Relaxed crystal structures

Dy2GeSe (C2/c), relaxed in r2SCAN:
{"group": "C2/c", "cell": {"a": 8.238, "b": 16.435, "c": 7.13, "beta": 124.97}, "sites": [["Dy", "8f", 0.2342, 0.0627, 0.2392], ["Dy", "8f", 0.2447, 0.1877, 0.7395], ["Ge", "4e", 0, 0.1901, 0.25], ["Ge", "4e", 0, 0.9348, 0.25], ["Se", "4e", 0, 0.4398, 0.25], ["Se", "4e", 0, 0.6851, 0.25]]}

DySb (Fm-3m), relaxed in r2SCAN:
{"group": "Fm-3m", "cell": {"a": 6.187}, "sites": [["Dy", "4a", 0, 0, 0], ["Sb", "4b", 0.5, 0.5, 0.5]]}

DyBi (Fm-3m), relaxed in r2SCAN:
{"group": "Fm-3m", "cell": {"a": 6.299}, "sites": [["Dy", "4a", 0, 0, 0], ["Bi", "4b", 0.5, 0.5, 0.5]]}

Dy3NiAl3Ge2 (P-62m), relaxed in r2SCAN:
{"group": "P-62m", "cell": {"a": 6.912, "c": 4.154}, "sites": [["Dy", "3g", 0.5971, 0, 0.5], ["Al", "3f", 0.2267, 0, 0], ["Ni", "1b", 0, 0, 0.5], ["Ge", "2c", "1/3", "2/3", 0]]}

DyRhZn2 (Fm-3m), relaxed in PBEsol:
{"group": "Fm-3m", "cell": {"a": 6.402}, "sites": [["Dy", "4a", 0, 0, 0], ["Rh", "4b", 0.5, 0.5, 0.5], ["Zn", "8c", 0.25, 0.25, 0.25]]}

DyPdAgZn (F-43m), relaxed in PBEsol:
{"group": "F-43m", "cell": {"a": 6.604}, "sites": [["Dy", "4a", 0, 0, 0], ["Zn", "4b", 0.5, 0.5, 0.5], ["Pd", "4c", 0.25, 0.25, 0.25], ["Ag", "4d", 0.75, 0.75, 0.75]]}

DyMgPdAg (F-43m), relaxed in r2SCAN:
{"group": "F-43m", "cell": {"a": 6.82}, "sites": [["Dy", "4a", 0, 0, 0], ["Mg", "4b", 0.5, 0.5, 0.5], ["Pd", "4c", 0.25, 0.25, 0.25], ["Ag", "4d", 0.75, 0.75, 0.75]]}

Dy2RhCu (Fm-3m), relaxed in r2SCAN:
{"group": "Fm-3m", "cell": {"a": 6.845}, "sites": [["Cu", "4a", 0, 0, 0], ["Rh", "4b", 0.5, 0.5, 0.5], ["Dy", "8c", 0.25, 0.25, 0.25]]}

Dy2IrAg (Fm-3m), relaxed in r2SCAN:
{"group": "Fm-3m", "cell": {"a": 6.978}, "sites": [["Ag", "4a", 0, 0, 0], ["Ir", "4b", 0.5, 0.5, 0.5], ["Dy", "8c", 0.25, 0.25, 0.25]]}

LiDy2Rh (Fm-3m), relaxed in PBEsol:
{"group": "Fm-3m", "cell": {"a": 6.868}, "sites": [["Li", "4a", 0, 0, 0], ["Rh", "4b", 0.5, 0.5, 0.5], ["Dy", "8c", 0.25, 0.25, 0.25]]}

DyScRhAg (F-43m), relaxed in PBEsol:
{"group": "F-43m", "cell": {"a": 6.757}, "sites": [["Dy", "4a", 0, 0, 0], ["Sc", "4b", 0.5, 0.5, 0.5], ["Rh", "4c", 0.25, 0.25, 0.25], ["Ag", "4d", 0.75, 0.75, 0.75]]}

Dy2IrAu (Fm-3m), relaxed in r2SCAN:
{"group": "Fm-3m", "cell": {"a": 6.968}, "sites": [["Au", "4a", 0, 0, 0], ["Ir", "4b", 0.5, 0.5, 0.5], ["Dy", "8c", 0.25, 0.25, 0.25]]}

DyAs (Fm-3m), relaxed in PBEsol:
{"group": "Fm-3m", "cell": {"a": 5.732}, "sites": [["Dy", "4a", 0, 0, 0], ["As", "4b", 0.5, 0.5, 0.5]]}

DyLuIrAu (F-43m), relaxed in r2SCAN:
{"group": "F-43m", "cell": {"a": 6.907}, "sites": [["Dy", "4a", 0, 0, 0], ["Lu", "4b", 0.5, 0.5, 0.5], ["Ir", "4c", 0.25, 0.25, 0.25], ["Au", "4d", 0.75, 0.75, 0.75]]}

Dy2IrAg (P21/m), no spin, relaxed in r2SCAN:
{"group": "P2_1/m", "cell": {"a": 5.709, "b": 4.465, "c": 7.538, "beta": 110.89}, "sites": [["Dy", "2e", 0.2085, 0.25, 0.4397], ["Dy", "2e", 0.2429, 0.25, 0.9217], ["Ir", "2e", 0.6633, 0.25, 0.2901], ["Ag", "2e", 0.6823, 0.25, 0.7899]]}
